Relaxed structures from a DFT study of the reaction Ge-H* + ZnEt2 → Ge-ZnEt* + C2H6 (ligand exchange on a hydrogen-ended surface) on Ge(100)-(2×1), with one H on each dimer atom

They can include metastable forms and reference structures, such as a clean host or a free molecule. Learned potentials proposed many of the starting structures, and made any amorphous part.

A slab (C4Ge56H34Zn), relaxed in r2SCAN+rVV10 with the first 32 atoms held:
95
Lattice="11.3135 0 0 0 11.3135 0 0 0 27.5" pbc="T T F"
H 3.677 0.849 6.007
H 9.331 0.846 6
H 4.808 1.98 6.007
H 10.467 1.982 6
H 0.846 3.674 6
H 6.505 3.677 6.007
H 1.982 4.811 6
H 7.637 4.808 6.007
H 3.674 6.503 6
H 9.334 6.505 6.007
H 4.811 7.639 6
H 10.465 7.637 6.007
H 0.849 9.334 6.007
H 6.503 9.331 6
H 1.98 10.465 6.007
H 7.639 10.467 6
Ge 2.828 0 6.937
Ge 8.485 0 6.937
Ge 0 2.828 6.937
Ge 5.657 2.828 6.937
Ge 2.828 5.657 6.937
Ge 8.485 5.657 6.937
Ge 0 8.485 6.937
Ge 5.657 8.485 6.937
Ge 1.414 1.414 8.352
Ge 7.071 1.414 8.352
Ge 4.243 4.243 8.352
Ge 9.899 4.243 8.352
Ge 1.414 7.071 8.352
Ge 7.071 7.071 8.352
Ge 4.243 9.899 8.352
Ge 9.899 9.899 8.352
Ge 11.292 0.023 9.757
Ge 2.806 2.85 9.757
Ge 8.507 2.809 9.758
Ge 0.02 5.635 9.758
Ge 5.636 5.681 9.759
Ge 2.853 8.463 9.757
Ge 8.461 8.505 9.758
Ge 5.678 11.288 9.757
Ge 4.24 1.41 11.08
Ge 7.073 4.247 11.086
Ge 9.895 7.069 11.086
Ge 1.419 9.901 11.08
Ge 9.899 1.417 11.25
Ge 1.414 4.245 11.251
Ge 4.247 7.074 11.257
Ge 7.065 9.892 11.255
Ge 5.655 2.826 12.433
Ge 0.004 8.485 12.434
Ge 2.832 11.31 12.449
Ge 8.483 5.659 12.46
Ge 8.48 -0.001 12.7
Ge 0.001 2.831 12.711
Ge 2.827 5.663 12.707
Ge 5.654 8.485 12.733
Ge 1.495 1.335 13.997
Ge 6.984 1.492 13.987
Ge 4.317 4.154 13.986
Ge 9.822 4.324 14.01
Ge 7.152 6.988 14.031
Ge 1.334 7.161 13.996
Ge 9.984 9.825 13.98
Ge 4.156 9.984 14.022
Ge 6.192 5.086 15.249
Ge 5.127 0.542 15.263
Ge 3.357 2.3 15.256
Ge 7.964 3.334 15.256
Ge 10.801 6.186 15.264
Ge 9.045 7.961 15.25
Ge 2.278 9.026 15.266
Ge 0.52 10.79 15.251
H 5.785 8.872 16.61
H 5.519 0.195 16.707
H 2.979 2.691 16.695
H 8.32 2.947 16.7
H 5.802 5.411 16.707
H 11.194 5.821 16.704
H 8.686 8.378 16.694
H 2.613 8.652 16.716
H 0.13 11.166 16.691
H 4.671 7.674 17.224
C 5.514 8.311 17.515
H 8.785 5.414 17.593
Zn 6.984 7.121 17.947
H 4.23 9.895 18.323
C 8.411 5.927 18.49
H 10.032 7.391 18.614
C 5.082 9.273 18.623
H 5.889 9.954 18.908
H 7.983 5.134 19.114
C 9.574 6.604 19.221
H 10.369 5.896 19.477
H 4.781 8.737 19.527
H 9.247 7.072 20.152

A slab (C4Ge56H34Zn), relaxed in r2SCAN+rVV10 with the first 32 atoms held:
95
Lattice="11.3135 0 0 0 11.3135 0 0 0 27.5" pbc="T T F"
H 3.677 0.849 6.007
H 9.331 0.846 6
H 4.808 1.98 6.007
H 10.467 1.982 6
H 0.846 3.674 6
H 6.505 3.677 6.007
H 1.982 4.811 6
H 7.637 4.808 6.007
H 3.674 6.503 6
H 9.334 6.505 6.007
H 4.811 7.639 6
H 10.465 7.637 6.007
H 0.849 9.334 6.007
H 6.503 9.331 6
H 1.98 10.465 6.007
H 7.639 10.467 6
Ge 2.828 0 6.937
Ge 8.485 0 6.937
Ge 0 2.828 6.937
Ge 5.657 2.828 6.937
Ge 2.828 5.657 6.937
Ge 8.485 5.657 6.937
Ge 0 8.485 6.937
Ge 5.657 8.485 6.937
Ge 1.414 1.414 8.352
Ge 7.071 1.414 8.352
Ge 4.243 4.243 8.352
Ge 9.899 4.243 8.352
Ge 1.414 7.071 8.352
Ge 7.071 7.071 8.352
Ge 4.243 9.899 8.352
Ge 9.899 9.899 8.352
Ge 11.288 0.02 9.757
Ge 8.506 2.804 9.759
Ge 2.808 2.852 9.756
Ge 0.022 5.635 9.758
Ge 5.634 5.677 9.756
Ge 2.85 8.463 9.758
Ge 8.466 8.51 9.757
Ge 5.681 11.292 9.759
Ge 4.245 1.419 11.082
Ge 7.067 4.239 11.084
Ge 9.902 7.077 11.083
Ge 1.408 9.896 11.083
Ge 9.893 1.405 11.257
Ge 1.413 4.239 11.251
Ge 4.245 7.071 11.25
Ge 7.082 9.906 11.256
Ge 2.82 0.008 12.431
Ge 8.48 5.664 12.433
Ge 5.664 2.82 12.456
Ge 0.003 8.482 12.458
Ge 11.306 2.82 12.705
Ge 2.83 5.654 12.705
Ge 5.665 8.492 12.7
Ge 8.488 11.312 12.743
Ge 1.49 1.33 14.002
Ge 6.986 1.498 14.04
Ge 4.322 4.162 13.994
Ge 9.809 4.323 13.974
Ge 7.152 6.995 13.998
Ge 1.342 7.142 14.006
Ge 9.994 9.807 14.033
Ge 4.164 9.991 13.967
Ge 2.342 9 15.244
Ge 5.094 0.532 15.26
Ge 3.346 2.307 15.252
Ge 7.95 3.392 15.261
Ge 6.176 5.14 15.251
Ge 10.795 6.151 15.251
Ge 9.036 7.919 15.267
Ge 0.57 10.758 15.274
H 7.958 10.66 16.513
H 9.193 0.594 16.647
H 5.396 0.127 16.71
H 2.966 2.684 16.694
H 8.35 3.088 16.711
H 5.8 5.522 16.693
H 11.153 5.728 16.683
H 8.672 8.275 16.728
H 2.786 8.637 16.667
H 0.219 11.119 16.736
C 8.377 0.103 17.185
H 7.599 0.857 17.337
H 0.694 7.898 17.509
Zn 10.244 9.48 18.381
C 0.372 8.199 18.511
C 8.847 10.807 18.503
H 1.983 9.641 18.855
H 11.301 7.284 18.976
H 7.997 10.35 19.023
H 9.209 0.287 19.167
C 1.57 8.734 19.304
H 2.387 8.006 19.359
H 1.295 8.985 20.331

A slab (C4Ge56H34Zn), relaxed in r2SCAN+rVV10 with the first 32 atoms held:
95
Lattice="11.3135 0 0 0 11.3135 0 0 0 27.5" pbc="T T F"
H 3.677 0.849 6.007
H 9.331 0.846 6
H 4.808 1.98 6.007
H 10.467 1.982 6
H 0.846 3.674 6
H 6.505 3.677 6.007
H 1.982 4.811 6
H 7.637 4.808 6.007
H 3.674 6.503 6
H 9.334 6.505 6.007
H 4.811 7.639 6
H 10.465 7.637 6.007
H 0.849 9.334 6.007
H 6.503 9.331 6
H 1.98 10.465 6.007
H 7.639 10.467 6
Ge 2.828 0 6.937
Ge 8.485 0 6.937
Ge 0 2.828 6.937
Ge 5.657 2.828 6.937
Ge 2.828 5.657 6.937
Ge 8.485 5.657 6.937
Ge 0 8.485 6.937
Ge 5.657 8.485 6.937
Ge 1.414 1.414 8.352
Ge 7.071 1.414 8.352
Ge 4.243 4.243 8.352
Ge 9.899 4.243 8.352
Ge 1.414 7.071 8.352
Ge 7.071 7.071 8.352
Ge 4.243 9.899 8.352
Ge 9.899 9.899 8.352
Ge 11.293 0.023 9.757
Ge 2.805 2.849 9.757
Ge 8.507 2.806 9.758
Ge 0.022 5.635 9.759
Ge 5.636 5.681 9.757
Ge 2.851 8.464 9.759
Ge 8.461 8.506 9.758
Ge 5.679 11.291 9.759
Ge 4.24 1.412 11.084
Ge 7.072 4.245 11.082
Ge 9.895 7.069 11.084
Ge 1.416 9.902 11.084
Ge 9.9 1.413 11.253
Ge 1.415 4.242 11.253
Ge 4.246 7.073 11.254
Ge 7.069 9.896 11.255
Ge 5.652 2.835 12.437
Ge 11.307 8.491 12.437
Ge 8.488 5.651 12.452
Ge 2.835 11.307 12.452
Ge 8.482 -0.001 12.709
Ge 0.001 2.827 12.713
Ge 2.832 5.658 12.708
Ge 5.657 8.485 12.724
Ge 1.499 1.331 13.999
Ge 6.982 1.499 13.983
Ge 4.327 4.164 14.003
Ge 9.82 4.318 14.012
Ge 7.154 6.98 14.011
Ge 1.331 7.158 13.98
Ge 9.98 9.821 14.004
Ge 4.162 9.98 14.025
Ge 5.13 0.546 15.262
Ge 3.358 2.302 15.258
Ge 7.954 3.34 15.259
Ge 6.194 5.114 15.272
Ge 10.806 6.182 15.256
Ge 9.03 7.941 15.255
Ge 2.285 9.008 15.26
Ge 0.533 10.784 15.259
H 5.534 0.216 16.706
H 2.979 2.681 16.7
H 8.321 2.922 16.691
H 5.818 5.492 16.716
H 11.221 5.823 16.69
H 8.647 8.314 16.713
H 2.622 8.604 16.703
H 0.163 11.168 16.701
H 5.779 8.559 16.757
H 8.716 5.446 17.445
H 4.63 9.519 17.678
C 5.44 8.79 17.774
H 4.996 7.874 18.174
H 7.007 10.222 18.212
C 8.901 5.309 18.516
H 9.672 4.536 18.602
C 6.584 9.311 18.65
H 10.269 6.964 18.796
H 7.98 4.898 18.938
Zn 7.995 8.015 18.896
C 9.304 6.624 19.189
H 6.197 9.602 19.633
H 9.456 6.468 20.262

A slab (C4Ge56H34Zn), relaxed in r2SCAN+rVV10 with the first 32 atoms held:
95
Lattice="11.3135 0 0 0 11.3135 0 0 0 27.5" pbc="T T F"
H 3.677 0.848 6.007
H 9.331 0.846 6
H 4.808 1.98 6.007
H 10.467 1.982 6
H 0.846 3.674 6
H 6.505 3.677 6.007
H 1.982 4.811 6
H 7.637 4.808 6.007
H 3.674 6.503 6
H 9.334 6.505 6.007
H 4.811 7.639 6
H 10.465 7.637 6.007
H 0.848 9.334 6.007
H 6.503 9.331 6
H 1.98 10.465 6.007
H 7.639 10.467 6
Ge 2.828 0 6.937
Ge 8.485 0 6.937
Ge 0 2.828 6.937
Ge 5.657 2.828 6.937
Ge 2.828 5.657 6.937
Ge 8.485 5.657 6.937
Ge 0 8.485 6.937
Ge 5.657 8.485 6.937
Ge 1.414 1.414 8.352
Ge 7.071 1.414 8.352
Ge 4.243 4.243 8.352
Ge 9.899 4.243 8.352
Ge 1.414 7.071 8.352
Ge 7.071 7.071 8.352
Ge 4.243 9.899 8.352
Ge 9.899 9.899 8.352
Ge 11.291 0.021 9.758
Ge 2.808 2.849 9.757
Ge 8.507 2.806 9.758
Ge 0.021 5.636 9.757
Ge 5.635 5.68 9.758
Ge 2.85 8.464 9.758
Ge 8.461 8.509 9.757
Ge 5.681 11.289 9.757
Ge 4.243 1.41 11.081
Ge 7.071 4.243 11.081
Ge 9.899 7.076 11.082
Ge 1.414 9.9 11.086
Ge 1.414 4.242 11.249
Ge 9.897 1.41 11.253
Ge 4.245 7.075 11.253
Ge 7.071 9.899 11.257
Ge 5.659 2.823 12.439
Ge 8.483 5.663 12.439
Ge 11.309 8.49 12.448
Ge 2.833 11.309 12.448
Ge 0 2.826 12.704
Ge 2.829 5.659 12.704
Ge 5.658 8.488 12.721
Ge 8.484 11.311 12.72
Ge 1.493 1.33 13.994
Ge 6.991 1.5 14.006
Ge 4.326 4.162 13.984
Ge 9.817 4.324 13.984
Ge 7.15 6.985 14.007
Ge 1.337 7.156 13.994
Ge 9.982 9.82 14.017
Ge 4.16 9.979 14.017
Ge 3.345 2.315 15.249
Ge 7.959 3.369 15.249
Ge 6.184 5.116 15.25
Ge 10.798 6.17 15.249
Ge 5.11 0.553 15.252
Ge 9.032 7.932 15.253
Ge 2.292 9.013 15.265
Ge 0.537 10.785 15.265
H 5.482 0.19 16.71
H 8.592 0.396 16.65
H 2.976 2.69 16.694
H 8.354 3.021 16.689
H 5.791 5.462 16.691
H 11.168 5.795 16.694
H 5.55 8.091 16.654
H 8.661 8.295 16.71
H 2.65 8.623 16.707
H 0.181 11.175 16.707
Zn 7.071 9.901 17.53
C 5.707 8.531 17.648
C 8.438 11.268 17.645
H 4.757 9.01 17.909
H 9.388 10.787 17.901
H 7.173 1.561 18.429
H 6.979 6.926 18.423
C 8.11 1.049 18.666
H 8.889 1.817 18.715
H 5.265 6.666 18.719
C 6.042 7.436 18.666
H 8.003 0.638 19.673
H 6.154 7.845 19.673

A slab (C2Ge56H28Zn), relaxed in r2SCAN+rVV10 with the first 32 atoms held:
87
Lattice="11.3135 0 0 0 11.3135 0 0 0 27.5" pbc="T T F"
H 3.677 0.849 6.007
H 9.331 0.846 6
H 4.808 1.98 6.007
H 10.467 1.982 6
H 0.846 3.674 6
H 6.505 3.677 6.007
H 1.982 4.811 6
H 7.637 4.808 6.007
H 3.674 6.503 6
H 9.334 6.505 6.007
H 4.811 7.639 6
H 10.465 7.637 6.007
H 0.849 9.334 6.007
H 6.503 9.331 6
H 1.98 10.465 6.007
H 7.639 10.467 6
Ge 2.828 0 6.937
Ge 8.485 0 6.937
Ge 0 2.828 6.937
Ge 5.657 2.828 6.937
Ge 2.828 5.657 6.937
Ge 8.485 5.657 6.937
Ge 0 8.485 6.937
Ge 5.657 8.485 6.937
Ge 1.414 1.414 8.352
Ge 7.071 1.414 8.352
Ge 4.243 4.243 8.352
Ge 9.899 4.243 8.352
Ge 1.414 7.071 8.352
Ge 7.071 7.071 8.352
Ge 4.243 9.899 8.352
Ge 9.899 9.899 8.352
Ge 11.291 0.023 9.759
Ge 8.507 2.806 9.758
Ge 2.807 2.851 9.759
Ge 0.022 5.633 9.755
Ge 5.635 5.677 9.76
Ge 2.853 8.462 9.757
Ge 8.462 8.509 9.758
Ge 5.677 11.293 9.757
Ge 4.243 1.415 11.087
Ge 7.071 4.24 11.087
Ge 9.9 7.069 11.077
Ge 1.418 9.9 11.079
Ge 9.899 1.417 11.256
Ge 1.413 4.243 11.254
Ge 4.242 7.07 11.257
Ge 7.067 9.902 11.252
Ge 2.825 0.003 12.447
Ge 8.487 5.66 12.442
Ge 0.007 8.479 12.432
Ge 5.658 2.826 12.452
Ge 11.312 2.835 12.717
Ge 2.824 5.655 12.717
Ge 5.658 8.485 12.713
Ge 8.487 11.311 12.712
Ge 1.49 1.331 14.008
Ge 6.994 1.494 14.012
Ge 4.324 4.159 14.007
Ge 9.814 4.337 14.006
Ge 7.171 7.002 13.998
Ge 1.323 7.155 14.005
Ge 9.966 9.784 13.979
Ge 4.156 9.98 14
Ge 0.506 10.773 15.243
Ge 5.123 0.526 15.262
Ge 3.357 2.295 15.267
Ge 7.952 3.37 15.261
Ge 6.189 5.14 15.251
Ge 10.765 6.208 15.273
Ge 8.986 7.978 15.341
Ge 2.288 9.021 15.258
H 5.492 0.135 16.707
H 2.985 2.669 16.712
H 8.334 3.008 16.707
H 5.819 5.515 16.699
H 11.17 5.805 16.704
H 2.664 8.647 16.704
H 0.116 11.137 16.691
Zn 8.312 9.035 17.337
H 7.759 0.729 17.766
H 9.244 0.398 18.642
C 8.159 0.284 18.68
C 7.74 10.131 18.83
H 6.65 10.046 18.898
H 7.798 0.892 19.515
H 8.143 9.703 19.753

A slab (C2Ge56H28Zn), relaxed in r2SCAN+rVV10 with the first 32 atoms held:
87
Lattice="11.3135 0 0 0 11.3135 0 0 0 27.5" pbc="T T F"
H 3.677 0.849 6.007
H 9.331 0.846 6
H 4.808 1.98 6.007
H 10.467 1.982 6
H 0.846 3.674 6
H 6.505 3.677 6.007
H 1.982 4.811 6
H 7.637 4.808 6.007
H 3.674 6.503 6
H 9.334 6.505 6.007
H 4.811 7.639 6
H 10.465 7.637 6.007
H 0.849 9.334 6.007
H 6.503 9.331 6
H 1.98 10.465 6.007
H 7.639 10.467 6
Ge 2.828 0 6.937
Ge 8.485 0 6.937
Ge 0 2.828 6.937
Ge 5.657 2.828 6.937
Ge 2.828 5.657 6.937
Ge 8.485 5.657 6.937
Ge 0 8.485 6.937
Ge 5.657 8.485 6.937
Ge 1.414 1.414 8.352
Ge 7.071 1.414 8.352
Ge 4.243 4.243 8.352
Ge 9.899 4.243 8.352
Ge 1.414 7.071 8.352
Ge 7.071 7.071 8.352
Ge 4.243 9.899 8.352
Ge 9.899 9.899 8.352
Ge 11.291 0.023 9.759
Ge 8.507 2.806 9.758
Ge 2.807 2.851 9.759
Ge 0.022 5.633 9.755
Ge 5.635 5.677 9.76
Ge 2.854 8.462 9.756
Ge 8.462 8.509 9.757
Ge 5.677 11.293 9.757
Ge 4.243 1.415 11.086
Ge 7.071 4.24 11.087
Ge 9.9 7.069 11.077
Ge 1.419 9.9 11.079
Ge 9.899 1.416 11.256
Ge 1.413 4.243 11.253
Ge 4.242 7.07 11.256
Ge 7.068 9.903 11.252
Ge 2.825 0.003 12.446
Ge 8.487 5.66 12.442
Ge 0.007 8.479 12.431
Ge 5.659 2.826 12.452
Ge 11.312 2.834 12.717
Ge 2.824 5.655 12.716
Ge 5.658 8.485 12.713
Ge 8.487 11.311 12.713
Ge 1.49 1.331 14.007
Ge 6.994 1.494 14.013
Ge 4.323 4.159 14.006
Ge 9.814 4.336 14.006
Ge 7.171 7.002 13.998
Ge 1.323 7.154 14.004
Ge 9.966 9.782 13.979
Ge 4.156 9.98 13.999
Ge 0.506 10.771 15.241
Ge 5.122 0.526 15.262
Ge 3.357 2.295 15.266
Ge 7.951 3.372 15.263
Ge 6.188 5.141 15.251
Ge 10.764 6.209 15.271
Ge 8.986 7.977 15.34
Ge 2.288 9.02 15.256
H 5.488 0.136 16.707
H 2.985 2.669 16.712
H 8.332 3.012 16.71
H 5.817 5.518 16.698
H 11.168 5.808 16.703
H 2.663 8.647 16.702
H 0.12 11.135 16.69
Zn 8.371 9.036 17.353
H 7.734 0.717 17.736
H 9.307 0.457 18.471
C 8.234 0.315 18.62
C 7.879 10.157 18.855
H 6.803 10.042 19.022
H 7.94 0.941 19.467
H 8.375 9.774 19.752

A slab (C2Ge56H28Zn), relaxed in r2SCAN+rVV10 with the first 32 atoms held:
87
Lattice="11.3135 0 0 0 11.3135 0 0 0 27.5" pbc="T T F"
H 3.677 0.849 6.007
H 9.331 0.846 6
H 4.808 1.98 6.007
H 10.467 1.982 6
H 0.846 3.674 6
H 6.505 3.677 6.007
H 1.982 4.811 6
H 7.637 4.808 6.007
H 3.674 6.503 6
H 9.334 6.505 6.007
H 4.811 7.639 6
H 10.465 7.637 6.007
H 0.849 9.334 6.007
H 6.503 9.331 6
H 1.98 10.465 6.007
H 7.639 10.467 6
Ge 2.828 0 6.937
Ge 8.485 0 6.937
Ge 0 2.828 6.937
Ge 5.657 2.828 6.937
Ge 2.828 5.657 6.937
Ge 8.485 5.657 6.937
Ge 0 8.485 6.937
Ge 5.657 8.485 6.937
Ge 1.414 1.414 8.352
Ge 7.071 1.414 8.352
Ge 4.243 4.243 8.352
Ge 9.899 4.243 8.352
Ge 1.414 7.071 8.352
Ge 7.071 7.071 8.352
Ge 4.243 9.899 8.352
Ge 9.899 9.899 8.352
Ge 11.292 0.022 9.76
Ge 8.508 2.803 9.757
Ge 2.806 2.851 9.759
Ge 0.024 5.634 9.755
Ge 5.633 5.679 9.759
Ge 2.85 8.463 9.758
Ge 8.462 8.508 9.758
Ge 5.678 11.293 9.757
Ge 4.242 1.415 11.085
Ge 7.07 4.238 11.079
Ge 9.902 7.071 11.078
Ge 1.415 9.899 11.086
Ge 9.9 1.415 11.257
Ge 1.413 4.244 11.254
Ge 4.239 7.071 11.255
Ge 7.069 9.903 11.251
Ge 2.829 0.001 12.447
Ge 5.654 2.831 12.447
Ge 8.492 5.65 12.431
Ge 11.311 8.483 12.444
Ge 0.001 2.833 12.717
Ge 2.822 5.659 12.719
Ge 5.659 8.484 12.709
Ge 8.485 11.312 12.715
Ge 1.498 1.333 14.005
Ge 6.99 1.5 14.003
Ge 4.325 4.166 14.008
Ge 9.815 4.335 14.006
Ge 7.186 7.004 13.976
Ge 1.321 7.157 14.011
Ge 9.968 9.799 13.999
Ge 4.161 9.979 14.003
Ge 6.197 5.152 15.241
Ge 5.128 0.531 15.26
Ge 3.362 2.298 15.266
Ge 7.949 3.37 15.258
Ge 10.759 6.208 15.275
Ge 8.989 7.986 15.342
Ge 2.292 9.022 15.261
Ge 0.519 10.781 15.251
H 5.51 0.152 16.705
H 2.986 2.669 16.711
H 8.323 2.996 16.705
H 5.834 5.54 16.69
H 11.159 5.804 16.706
H 2.67 8.649 16.707
H 0.144 11.155 16.698
Zn 7.894 8.626 17.328
H 5.805 9.372 18.436
C 6.794 9.132 18.841
H 7.189 10.065 19.253
H 6.278 7.124 19.534
C 6.685 8.058 19.926
H 7.655 7.826 20.37
H 6.026 8.379 20.74

A slab (C2Ge56H28Zn), relaxed in r2SCAN+rVV10 with the first 32 atoms held:
87
Lattice="11.3135 0 0 0 11.3135 0 0 0 27.5" pbc="T T F"
H 3.677 0.848 6.007
H 9.331 0.846 6
H 4.808 1.98 6.007
H 10.467 1.982 6
H 0.846 3.674 6
H 6.505 3.677 6.007
H 1.982 4.811 6
H 7.637 4.808 6.007
H 3.674 6.503 6
H 9.334 6.505 6.007
H 4.811 7.639 6
H 10.465 7.637 6.007
H 0.848 9.334 6.007
H 6.503 9.331 6
H 1.98 10.465 6.007
H 7.639 10.467 6
Ge 2.828 0 6.937
Ge 8.485 0 6.937
Ge 0 2.828 6.937
Ge 5.657 2.828 6.937
Ge 2.828 5.657 6.937
Ge 8.485 5.657 6.937
Ge 0 8.485 6.937
Ge 5.657 8.485 6.937
Ge 1.414 1.414 8.352
Ge 7.071 1.414 8.352
Ge 4.243 4.243 8.352
Ge 9.899 4.243 8.352
Ge 1.414 7.071 8.352
Ge 7.071 7.071 8.352
Ge 4.243 9.899 8.352
Ge 9.899 9.899 8.352
Ge 11.291 0.023 9.759
Ge 8.507 2.806 9.758
Ge 2.807 2.851 9.759
Ge 0.022 5.633 9.755
Ge 5.635 5.677 9.76
Ge 2.853 8.462 9.757
Ge 8.462 8.509 9.758
Ge 5.677 11.293 9.757
Ge 4.243 1.415 11.086
Ge 7.071 4.24 11.087
Ge 9.9 7.07 11.077
Ge 1.419 9.9 11.079
Ge 9.899 1.416 11.256
Ge 1.413 4.243 11.254
Ge 4.242 7.07 11.257
Ge 7.068 9.903 11.252
Ge 2.825 0.003 12.446
Ge 8.487 5.66 12.441
Ge 0.006 8.48 12.432
Ge 5.658 2.826 12.452
Ge 11.312 2.834 12.717
Ge 2.824 5.655 12.716
Ge 5.658 8.486 12.713
Ge 8.487 11.311 12.713
Ge 1.49 1.331 14.007
Ge 6.994 1.495 14.013
Ge 4.323 4.16 14.006
Ge 9.815 4.338 14.006
Ge 7.171 7.003 13.996
Ge 1.324 7.155 14.005
Ge 9.966 9.783 13.98
Ge 4.156 9.981 14
Ge 6.188 5.141 15.25
Ge 0.507 10.773 15.242
Ge 5.122 0.527 15.262
Ge 3.357 2.295 15.265
Ge 7.951 3.373 15.261
Ge 10.765 6.209 15.272
Ge 8.985 7.976 15.341
Ge 2.288 9.022 15.257
H 5.491 0.137 16.707
H 2.984 2.67 16.71
H 8.334 3.013 16.707
H 5.817 5.52 16.696
H 11.169 5.807 16.703
H 2.665 8.648 16.702
H 0.12 11.138 16.691
Zn 8.344 9.038 17.344
H 7.755 0.725 17.712
H 9.295 0.438 18.507
C 8.215 0.314 18.614
C 7.823 10.163 18.833
H 6.74 10.067 18.963
H 7.898 0.946 19.449
H 8.28 9.77 19.747

A slab (C2Ge56H28Zn), relaxed in r2SCAN+rVV10 with the first 32 atoms held:
87
Lattice="11.3135 0 0 0 11.3135 0 0 0 27.5" pbc="T T F"
H 3.677 0.848 6.007
H 9.331 0.846 6
H 4.808 1.98 6.007
H 10.467 1.982 6
H 0.846 3.674 6
H 6.505 3.677 6.007
H 1.982 4.811 6
H 7.637 4.808 6.007
H 3.674 6.503 6
H 9.334 6.505 6.007
H 4.811 7.639 6
H 10.465 7.637 6.007
H 0.848 9.334 6.007
H 6.503 9.331 6
H 1.98 10.465 6.007
H 7.639 10.467 6
Ge 2.828 0 6.937
Ge 8.485 0 6.937
Ge 0 2.828 6.937
Ge 5.657 2.828 6.937
Ge 2.828 5.657 6.937
Ge 8.485 5.657 6.937
Ge 0 8.485 6.937
Ge 5.657 8.485 6.937
Ge 1.414 1.414 8.352
Ge 7.071 1.414 8.352
Ge 4.243 4.243 8.352
Ge 9.899 4.243 8.352
Ge 1.414 7.071 8.352
Ge 7.071 7.071 8.352
Ge 4.243 9.899 8.352
Ge 9.899 9.899 8.352
Ge 11.291 0.023 9.759
Ge 8.507 2.807 9.759
Ge 2.807 2.851 9.759
Ge 0.022 5.633 9.755
Ge 5.635 5.677 9.76
Ge 2.854 8.462 9.756
Ge 8.461 8.509 9.758
Ge 5.677 11.293 9.757
Ge 4.243 1.416 11.086
Ge 7.071 4.241 11.088
Ge 9.9 7.069 11.077
Ge 1.419 9.9 11.078
Ge 9.898 1.416 11.256
Ge 1.413 4.243 11.254
Ge 4.242 7.07 11.257
Ge 7.068 9.903 11.253
Ge 2.824 0.003 12.446
Ge 8.486 5.661 12.444
Ge 0.008 8.479 12.43
Ge 5.659 2.826 12.452
Ge 11.311 2.834 12.718
Ge 2.824 5.655 12.716
Ge 5.658 8.486 12.713
Ge 8.487 11.311 12.713
Ge 1.49 1.331 14.008
Ge 6.994 1.495 14.014
Ge 4.323 4.159 14.006
Ge 9.814 4.337 14.007
Ge 7.169 7.003 14
Ge 1.323 7.154 14.004
Ge 9.966 9.781 13.977
Ge 4.155 9.98 13.999
Ge 0.505 10.771 15.24
Ge 5.121 0.526 15.261
Ge 3.356 2.295 15.266
Ge 7.951 3.372 15.264
Ge 6.187 5.14 15.252
Ge 10.764 6.209 15.271
Ge 8.985 7.977 15.341
Ge 2.287 9.02 15.256
H 5.486 0.133 16.707
H 2.986 2.669 16.712
H 8.332 3.013 16.71
H 5.816 5.517 16.7
H 11.169 5.807 16.702
H 2.663 8.647 16.702
H 0.119 11.133 16.69
Zn 8.421 9.06 17.358
H 7.671 0.726 17.748
H 9.31 0.547 18.352
C 8.26 0.359 18.591
C 7.991 10.191 18.871
H 6.938 10.03 19.124
H 8.009 0.984 19.453
H 8.572 9.846 19.732
